Relaxed surfaces of Fe3Cu3Ga2Se8 (P-4)

Miller indices refer to the conventional cell with roughly a = 5.6 Å, c = 11.2 Å. A slab's termination, or an adsorbate's site, needn't be the most stable one. Unless it was free, the lattice is the bulk crystal's, which may come from another functional.

A (110) slab (18 Cu, 18 Fe, 12 Ga and 48 Se atoms), relaxed in r2SCAN with the first 32 atoms held:
96
Lattice="7.9011 0 0 0 22.3759 0 0 0 24.0361" pbc="T T F"
Fe 0 0 11.028
Ga 3.951 0 11.028
Se 1.975 1.416 11.036
Se 5.926 1.416 11.021
Ga 0 5.594 11.028
Cu 3.951 5.594 11.028
Se 1.987 6.994 11.028
Se 5.914 6.994 11.029
Fe 0 11.188 11.028
Ga 3.951 11.188 11.028
Se 1.975 12.604 11.036
Se 5.926 12.604 11.021
Ga 0 16.782 11.028
Cu 3.951 16.782 11.028
Se 1.987 18.182 11.028
Se 5.914 18.182 11.029
Cu 1.975 2.831 13.004
Fe 5.926 2.83 13.004
Se 0.001 4.194 13.016
Se 3.95 4.194 12.992
Fe 1.975 8.358 13.004
Cu 5.926 8.357 13.004
Se 3.958 9.772 13.004
Se 7.893 9.772 13.004
Cu 1.975 14.019 13.004
Fe 5.926 14.018 13.004
Se 0.001 15.382 13.016
Se 3.95 15.382 12.992
Fe 1.975 19.546 13.004
Cu 5.926 19.545 13.004
Se 3.958 20.96 13.004
Se 7.893 20.96 13.004
Se 5.976 1.488 6.779
Se 1.996 7.06 6.801
Se 5.976 12.676 6.779
Se 1.996 18.248 6.801
Se 1.97 1.485 6.931
Se 1.97 12.673 6.931
Se 5.958 7.039 6.97
Se 5.958 18.227 6.97
Ga 7.869 0.398 7.594
Ga 3.913 6.026 7.617
Ga 7.869 11.586 7.594
Ga 3.913 17.214 7.617
Fe 4.017 0.493 7.734
Cu 0.087 6.039 7.664
Fe 4.017 11.681 7.734
Cu 0.087 17.227 7.664
Cu 5.95 2.671 8.886
Cu 1.991 8.155 8.913
Cu 5.95 13.859 8.886
Cu 1.991 19.343 8.913
Fe 1.985 2.82 8.999
Fe 5.966 8.325 8.997
Fe 1.985 14.008 8.999
Fe 5.966 19.513 8.997
Se 3.998 4.146 9.077
Se 7.884 4.157 9.08
Se 0.064 9.737 9.072
Se 3.942 9.716 9.088
Se 3.998 15.334 9.077
Se 7.884 15.345 9.08
Se 0.064 20.925 9.072
Se 3.942 20.904 9.088
Se 1.975 1.335 14.93
Se 5.88 1.355 14.932
Se 1.949 6.922 14.933
Se 6.038 6.918 14.944
Se 1.975 12.523 14.93
Se 5.88 12.543 14.932
Se 1.949 18.11 14.933
Se 6.038 18.106 14.944
Ga 4.011 5.627 14.977
Ga 4.011 16.815 14.977
Fe 3.937 11.112 15.052
Ga 7.867 11.092 15.069
Fe 3.937 22.3 15.052
Ga 7.867 22.28 15.069
Cu 0.027 5.381 15.153
Cu 0.027 16.569 15.153
Fe 1.769 3.584 15.797
Fe 1.769 14.772 15.797
Cu 5.851 3.268 16.308
Cu 1.983 8.815 16.294
Fe 5.925 8.873 16.305
Cu 5.851 14.456 16.308
Cu 1.983 20.003 16.294
Fe 5.925 20.061 16.305
Se 3.803 4.237 16.917
Se 3.803 15.425 16.917
Se 3.933 9.883 17.033
Se 3.933 21.071 17.033
Se 7.852 4.07 17.136
Se 0.038 9.889 17.106
Se 7.852 15.258 17.136
Se 0.038 21.077 17.106

A (110) slab with H added as an adsorbate (18 Cu, 18 Fe, 12 Ga, 1 H and 48 Se atoms, net moment 0.9 μB), relaxed in r2SCAN with the first 48 atoms held:
97
Lattice="7.9011 0 0 0 22.3759 0 0 0 24.0361" pbc="T T F"
Se 5.976 1.488 5.529
Se 5.976 12.676 5.529
Se 1.996 7.06 5.551
Se 1.996 18.248 5.551
Se 1.97 1.485 5.681
Se 5.958 7.039 5.72
Se 1.97 12.673 5.681
Se 5.958 18.227 5.72
Ga 7.869 0.398 6.344
Ga 7.869 11.586 6.344
Cu 0.087 6.039 6.414
Ga 3.913 6.026 6.367
Cu 0.087 17.227 6.414
Ga 3.913 17.214 6.367
Fe 4.017 0.493 6.484
Fe 4.017 11.681 6.484
Cu 5.95 2.671 7.636
Cu 5.95 13.859 7.636
Fe 1.985 2.82 7.749
Cu 1.991 8.155 7.663
Fe 5.966 8.325 7.747
Fe 1.985 14.008 7.749
Cu 1.991 19.343 7.663
Fe 5.966 19.513 7.747
Se 3.998 4.146 7.827
Se 7.884 4.157 7.83
Se 0.064 9.737 7.822
Se 3.942 9.716 7.838
Se 3.998 15.334 7.827
Se 7.884 15.345 7.83
Se 0.064 20.925 7.822
Se 3.942 20.904 7.838
Fe 0 0 9.778
Ga 3.951 0 9.778
Se 1.975 1.416 9.786
Se 5.926 1.416 9.771
Ga 0 5.594 9.778
Cu 3.951 5.594 9.778
Se 1.987 6.994 9.778
Se 5.914 6.994 9.779
Fe 0 11.188 9.778
Ga 3.951 11.188 9.778
Se 1.975 12.604 9.786
Se 5.926 12.604 9.771
Ga 0 16.782 9.778
Cu 3.951 16.782 9.778
Se 1.987 18.182 9.778
Se 5.914 18.182 9.779
Fe 5.862 2.82 11.748
Se 7.862 4.15 11.73
Se 3.908 4.205 11.742
Fe 1.95 8.378 11.74
Se 3.928 15.397 11.728
Fe 1.93 19.558 11.747
Cu 1.963 2.789 11.8
Cu 5.96 8.279 11.832
Se 3.981 9.73 11.758
Se 7.872 9.79 11.756
Cu 1.977 13.981 11.834
Fe 5.894 14.01 11.752
Se 7.9 15.348 11.776
Cu 5.938 19.519 11.791
Se 3.948 20.937 11.768
Se 7.869 20.993 11.761
Se 1.948 1.346 13.743
Se 5.85 1.371 13.705
Se 6.067 6.809 13.741
Se 1.973 6.978 13.692
Se 1.985 12.486 13.723
Se 5.868 12.537 13.684
Ga 3.986 16.818 13.72
Se 1.922 18.111 13.675
Se 6.027 18.087 13.716
Ga 3.972 5.579 13.761
Fe 3.951 11.072 13.802
Ga 7.856 11.091 13.83
Fe 3.911 22.284 13.811
Ga 7.838 22.292 13.839
H 1.402 4.398 13.886
Cu 0.114 5.306 13.925
Cu 0.017 16.549 13.903
Fe 1.756 14.755 14.537
Fe 5.957 8.817 15.04
Cu 1.949 19.994 15.048
Fe 1.752 3.344 15.085
Cu 2.009 8.857 15.067
Cu 5.831 14.452 15.057
Fe 5.895 20.057 15.052
Cu 5.845 3.204 15.174
Se 3.783 15.424 15.657
Se 3.839 4.27 15.777
Se 3.989 9.861 15.796
Se 3.903 21.056 15.795
Se 0.034 9.882 15.863
Se 7.841 15.232 15.884
Se 0.004 21.068 15.865
Se 7.752 4.152 16.072

A (110) slab (18 Cu, 18 Fe, 12 Ga and 48 Se atoms), relaxed in r2SCAN with the first 48 atoms held:
96
Lattice="7.9011 0 0 0 22.3759 0 0 0 24.0361" pbc="T T F"
Se 5.976 1.488 5.529
Se 5.976 12.676 5.529
Se 1.996 7.06 5.551
Se 1.996 18.248 5.551
Se 1.97 1.485 5.681
Se 5.958 7.039 5.72
Se 1.97 12.673 5.681
Se 5.958 18.227 5.72
Ga 7.869 0.398 6.344
Ga 7.869 11.586 6.344
Cu 0.087 6.039 6.414
Ga 3.913 6.026 6.367
Cu 0.087 17.227 6.414
Ga 3.913 17.214 6.367
Fe 4.017 0.493 6.484
Fe 4.017 11.681 6.484
Cu 5.95 2.671 7.636
Cu 5.95 13.859 7.636
Fe 1.985 2.82 7.749
Cu 1.991 8.155 7.663
Fe 5.966 8.325 7.747
Fe 1.985 14.008 7.749
Cu 1.991 19.343 7.663
Fe 5.966 19.513 7.747
Se 3.998 4.146 7.827
Se 7.884 4.157 7.83
Se 0.064 9.737 7.822
Se 3.942 9.716 7.838
Se 3.998 15.334 7.827
Se 7.884 15.345 7.83
Se 0.064 20.925 7.822
Se 3.942 20.904 7.838
Fe 0 0 9.778
Ga 3.951 0 9.778
Se 1.975 1.416 9.786
Se 5.926 1.416 9.771
Ga 0 5.594 9.778
Cu 3.951 5.594 9.778
Se 1.987 6.994 9.778
Se 5.914 6.994 9.779
Fe 0 11.188 9.778
Ga 3.951 11.188 9.778
Se 1.975 12.604 9.786
Se 5.926 12.604 9.771
Ga 0 16.782 9.778
Cu 3.951 16.782 9.778
Se 1.987 18.182 9.778
Se 5.914 18.182 9.779
Se 3.923 4.209 11.728
Fe 1.93 8.369 11.746
Se 3.923 15.395 11.728
Fe 1.931 19.555 11.746
Cu 1.975 2.792 11.834
Fe 5.89 2.822 11.754
Se 7.897 4.161 11.777
Cu 5.941 8.324 11.786
Se 3.952 9.737 11.761
Se 7.867 9.8 11.757
Cu 1.974 13.979 11.833
Fe 5.889 14.008 11.754
Se 7.895 15.347 11.775
Cu 5.944 19.512 11.79
Se 3.953 20.923 11.758
Se 7.87 20.988 11.757
Se 1.966 1.303 13.725
Se 5.848 1.349 13.687
Ga 3.979 5.631 13.719
Se 1.916 6.926 13.674
Se 6.019 6.903 13.716
Se 1.962 12.49 13.725
Se 5.848 12.538 13.69
Ga 3.984 16.817 13.718
Se 1.92 18.111 13.674
Se 6.026 18.084 13.715
Fe 3.926 11.075 13.809
Ga 7.833 11.09 13.839
Fe 3.927 22.262 13.804
Ga 7.835 22.281 13.836
Cu 0.004 5.365 13.902
Cu 0.015 16.547 13.903
Fe 1.746 3.574 14.531
Fe 1.754 14.758 14.542
Cu 1.96 19.993 15.049
Cu 5.823 3.272 15.054
Cu 1.95 8.804 15.053
Fe 5.896 8.858 15.074
Cu 5.835 14.457 15.058
Fe 5.905 20.049 15.06
Se 3.773 4.239 15.655
Se 3.783 15.426 15.657
Se 3.904 9.864 15.801
Se 3.914 21.05 15.796
Se 7.832 4.049 15.882
Se 0.006 9.878 15.87
Se 7.841 15.242 15.89
Se 0.015 21.065 15.866

A (110) slab with CO added as an adsorbate (1 C, 18 Cu, 18 Fe, 12 Ga, 1 O and 48 Se atoms, net moment 1.7 μB), relaxed in r2SCAN with the first 48 atoms held:
98
Lattice="7.9011 0 0 0 22.3759 0 0 0 24.0361" pbc="T T F"
Se 7.852 4.07 5.65
Se 0.038 9.889 5.68
Se 7.852 15.258 5.65
Se 0.038 21.077 5.68
Se 3.933 9.883 5.753
Se 3.933 21.071 5.753
Se 3.803 4.237 5.869
Se 3.803 15.425 5.869
Cu 5.851 3.268 6.478
Cu 1.983 8.815 6.493
Fe 5.925 8.873 6.482
Cu 5.851 14.456 6.478
Cu 1.983 20.003 6.493
Fe 5.925 20.061 6.482
Fe 1.769 3.584 6.99
Fe 1.769 14.772 6.99
Cu 0.027 5.381 7.633
Cu 0.027 16.569 7.633
Fe 3.937 11.112 7.734
Ga 7.867 11.092 7.717
Fe 3.937 22.3 7.734
Ga 7.867 22.28 7.717
Ga 4.011 5.627 7.809
Se 6.038 6.918 7.843
Ga 4.011 16.815 7.809
Se 6.038 18.106 7.843
Se 1.975 1.335 7.856
Se 5.88 1.355 7.854
Se 1.949 6.922 7.853
Se 1.975 12.523 7.856
Se 5.88 12.543 7.854
Se 1.949 18.11 7.853
Cu 1.975 2.831 9.782
Fe 5.926 2.83 9.782
Se 0.001 4.194 9.771
Se 3.95 4.194 9.794
Fe 1.975 8.358 9.782
Cu 5.926 8.357 9.782
Se 3.958 9.772 9.782
Se 7.893 9.772 9.783
Cu 1.975 14.019 9.782
Fe 5.926 14.018 9.782
Se 0.001 15.382 9.771
Se 3.95 15.382 9.794
Fe 1.975 19.546 9.782
Cu 5.926 19.545 9.782
Se 3.958 20.96 9.782
Se 7.893 20.96 9.783
Ga 0.025 5.639 11.723
Fe 0.015 11.211 11.722
Ga 3.956 11.216 11.741
Fe 0.018 22.371 11.739
Se 1.998 1.433 11.763
Se 5.951 1.422 11.786
Cu 3.978 5.593 11.762
Se 2.016 7.017 11.788
Se 5.929 7.014 11.785
Se 1.987 12.637 11.784
Se 5.936 12.623 11.802
Ga 0.006 16.806 11.753
Cu 3.954 16.791 11.758
Se 1.991 18.21 11.788
Se 5.918 18.212 11.779
Ga 3.985 22.371 11.78
Se 4.03 4.132 13.702
Se 0.024 4.18 13.691
Se 3.953 9.749 13.696
Se 0.076 9.773 13.706
Se 4.009 15.365 13.724
Se 7.888 15.367 13.706
Se 0.069 20.973 13.743
Se 3.953 20.957 13.734
Fe 2.007 2.842 13.758
Fe 5.978 8.365 13.809
Fe 1.997 14.044 13.82
Fe 5.955 19.572 13.788
Cu 6.02 2.695 13.885
Cu 2.006 8.21 13.89
Cu 5.957 13.892 13.929
Cu 2.043 19.415 13.897
Cu 0.097 6.048 15.123
Ga 3.917 6.037 15.148
Fe 4.015 11.704 15.066
Cu 0.07 17.245 15.12
Ga 7.785 0.486 15.192
Ga 7.87 11.618 15.19
Ga 3.9 17.266 15.158
Fe 3.92 0.055 15.68
Se 1.942 1.532 15.774
Se 5.963 7.018 15.806
Se 5.952 18.274 15.806
Se 1.969 12.696 15.877
Se 5.868 1.518 15.963
Se 2.009 7.058 15.979
Se 5.977 12.691 16.026
Se 1.973 18.265 15.987
C 3.823 21.331 17.169
O 3.795 20.716 18.133

A (110) slab with CO added as an adsorbate (1 C, 18 Cu, 18 Fe, 12 Ga, 1 O and 48 Se atoms, net moment 2 μB), relaxed in r2SCAN with the first 48 atoms held:
98
Lattice="7.9011 0 0 0 22.3759 0 0 0 24.0361" pbc="T T F"
Se 5.976 1.488 5.529
Se 5.976 12.676 5.529
Se 1.996 7.06 5.551
Se 1.996 18.248 5.551
Se 1.97 1.485 5.681
Se 5.958 7.039 5.72
Se 1.97 12.673 5.681
Se 5.958 18.227 5.72
Ga 7.869 0.398 6.344
Ga 7.869 11.586 6.344
Cu 0.087 6.039 6.414
Ga 3.913 6.026 6.367
Cu 0.087 17.227 6.414
Ga 3.913 17.214 6.367
Fe 4.017 0.493 6.484
Fe 4.017 11.681 6.484
Cu 5.95 2.671 7.636
Cu 5.95 13.859 7.636
Fe 1.985 2.82 7.749
Cu 1.991 8.155 7.663
Fe 5.966 8.325 7.747
Fe 1.985 14.008 7.749
Cu 1.991 19.343 7.663
Fe 5.966 19.513 7.747
Se 3.998 4.146 7.827
Se 7.884 4.157 7.83
Se 0.064 9.737 7.822
Se 3.942 9.716 7.838
Se 3.998 15.334 7.827
Se 7.884 15.345 7.83
Se 0.064 20.925 7.822
Se 3.942 20.904 7.838
Fe 0 0 9.778
Ga 3.951 0 9.778
Se 1.975 1.416 9.786
Se 5.926 1.416 9.771
Ga 0 5.594 9.778
Cu 3.951 5.594 9.778
Se 1.987 6.994 9.778
Se 5.914 6.994 9.779
Fe 0 11.188 9.778
Ga 3.951 11.188 9.778
Se 1.975 12.604 9.786
Se 5.926 12.604 9.771
Ga 0 16.782 9.778
Cu 3.951 16.782 9.778
Se 1.987 18.182 9.778
Se 5.914 18.182 9.779
Se 3.919 4.202 11.721
Se 3.948 9.733 11.742
Se 3.934 15.391 11.727
Fe 1.932 19.553 11.748
Cu 1.97 2.786 11.834
Fe 5.886 2.815 11.757
Se 7.894 4.154 11.77
Cu 5.947 8.333 11.776
Fe 1.929 8.358 11.754
Se 7.875 9.806 11.766
Cu 1.981 13.981 11.835
Fe 5.898 14.002 11.758
Se 0 15.345 11.773
Cu 5.943 19.514 11.79
Se 3.952 20.924 11.759
Se 7.871 20.988 11.758
Se 1.963 1.309 13.733
Se 5.848 1.348 13.693
Ga 3.964 5.611 13.714
Se 1.9 6.907 13.679
Se 6 6.909 13.673
Se 1.991 12.503 13.738
Se 5.872 12.527 13.69
Ga 3.993 16.81 13.721
Se 1.926 18.101 13.67
Se 6.032 18.08 13.711
Fe 3.95 11.072 13.784
Ga 7.873 11.108 13.84
Fe 3.924 22.266 13.804
Ga 7.838 22.281 13.839
Cu 7.859 5.355 13.891
Cu 0.018 16.539 13.904
Fe 1.735 3.586 14.531
Fe 1.763 14.765 14.567
Cu 1.957 19.984 15.044
Cu 5.813 3.274 15.055
Cu 1.942 8.782 15.079
Cu 5.844 14.444 15.063
Fe 5.91 20.046 15.052
Fe 6.037 8.559 15.344
Se 3.765 4.242 15.663
Se 4.012 9.723 15.656
Se 3.799 15.43 15.667
Se 3.914 21.039 15.787
Se 7.822 4.054 15.883
Se 0.023 9.895 15.872
Se 7.841 15.25 15.902
Se 0.017 21.061 15.864
C 6.12 7.55 16.74
O 6.142 6.901 17.688

A (110) slab (18 Cu, 18 Fe, 12 Ga and 48 Se atoms), relaxed in r2SCAN with the first 48 atoms held:
96
Lattice="7.9011 0 0 0 22.3759 0 0 0 24.0361" pbc="T T F"
Se 7.852 4.07 5.65
Se 0.038 9.889 5.68
Se 7.852 15.258 5.65
Se 0.038 21.077 5.68
Se 3.933 9.883 5.753
Se 3.933 21.071 5.753
Se 3.803 4.237 5.869
Se 3.803 15.425 5.869
Cu 5.851 3.268 6.478
Cu 1.983 8.815 6.493
Fe 5.925 8.873 6.482
Cu 5.851 14.456 6.478
Cu 1.983 20.003 6.493
Fe 5.925 20.061 6.482
Fe 1.769 3.584 6.99
Fe 1.769 14.772 6.99
Cu 0.027 5.381 7.633
Cu 0.027 16.569 7.633
Fe 3.937 11.112 7.734
Ga 7.867 11.092 7.717
Fe 3.937 22.3 7.734
Ga 7.867 22.28 7.717
Ga 4.011 5.627 7.809
Se 6.038 6.918 7.843
Ga 4.011 16.815 7.809
Se 6.038 18.106 7.843
Se 1.975 1.335 7.856
Se 5.88 1.355 7.854
Se 1.949 6.922 7.853
Se 1.975 12.523 7.856
Se 5.88 12.543 7.854
Se 1.949 18.11 7.853
Cu 1.975 2.831 9.782
Fe 5.926 2.83 9.782
Se 0.001 4.194 9.771
Se 3.95 4.194 9.794
Fe 1.975 8.358 9.782
Cu 5.926 8.357 9.782
Se 3.958 9.772 9.782
Se 7.893 9.772 9.783
Cu 1.975 14.019 9.782
Fe 5.926 14.018 9.782
Se 0.001 15.382 9.771
Se 3.95 15.382 9.794
Fe 1.975 19.546 9.782
Cu 5.926 19.545 9.782
Se 3.958 20.96 9.782
Se 7.893 20.96 9.783
Fe 0.018 0.027 11.717
Ga 3.959 0.03 11.746
Fe 0.017 11.216 11.717
Ga 3.958 11.217 11.741
Se 5.94 1.438 11.803
Se 1.989 1.452 11.786
Ga 0.007 5.614 11.756
Cu 3.968 5.594 11.763
Se 2.001 7.009 11.778
Se 5.924 7.021 11.781
Se 1.99 12.64 11.784
Se 5.938 12.625 11.803
Ga 0.005 16.802 11.755
Cu 3.968 16.783 11.763
Se 2 18.196 11.779
Se 5.923 18.209 11.78
Se 0.002 4.186 13.719
Se 4.024 4.177 13.733
Se 3.949 9.747 13.692
Se 0.074 9.773 13.693
Se 4.014 15.362 13.732
Se 7.896 15.373 13.715
Se 3.951 20.922 13.689
Se 0.077 20.96 13.693
Fe 2.011 2.856 13.825
Fe 5.976 8.364 13.802
Fe 1.999 14.041 13.823
Fe 5.983 19.546 13.804
Cu 5.979 2.706 13.937
Cu 2 8.194 13.881
Cu 5.966 13.892 13.933
Cu 1.995 19.372 13.884
Fe 4.01 0.492 15.065
Cu 0.092 6.072 15.131
Fe 4.021 11.7 15.063
Cu 0.094 17.256 15.131
Ga 7.865 0.426 15.18
Ga 3.923 6.065 15.18
Ga 7.873 11.61 15.185
Ga 3.922 17.248 15.184
Se 5.968 7.081 15.829
Se 5.968 18.261 15.83
Se 1.971 1.494 15.873
Se 1.973 12.686 15.875
Se 5.97 1.485 16.025
Se 2.002 7.096 15.992
Se 5.982 12.683 16.026
Se 2.001 18.279 15.998
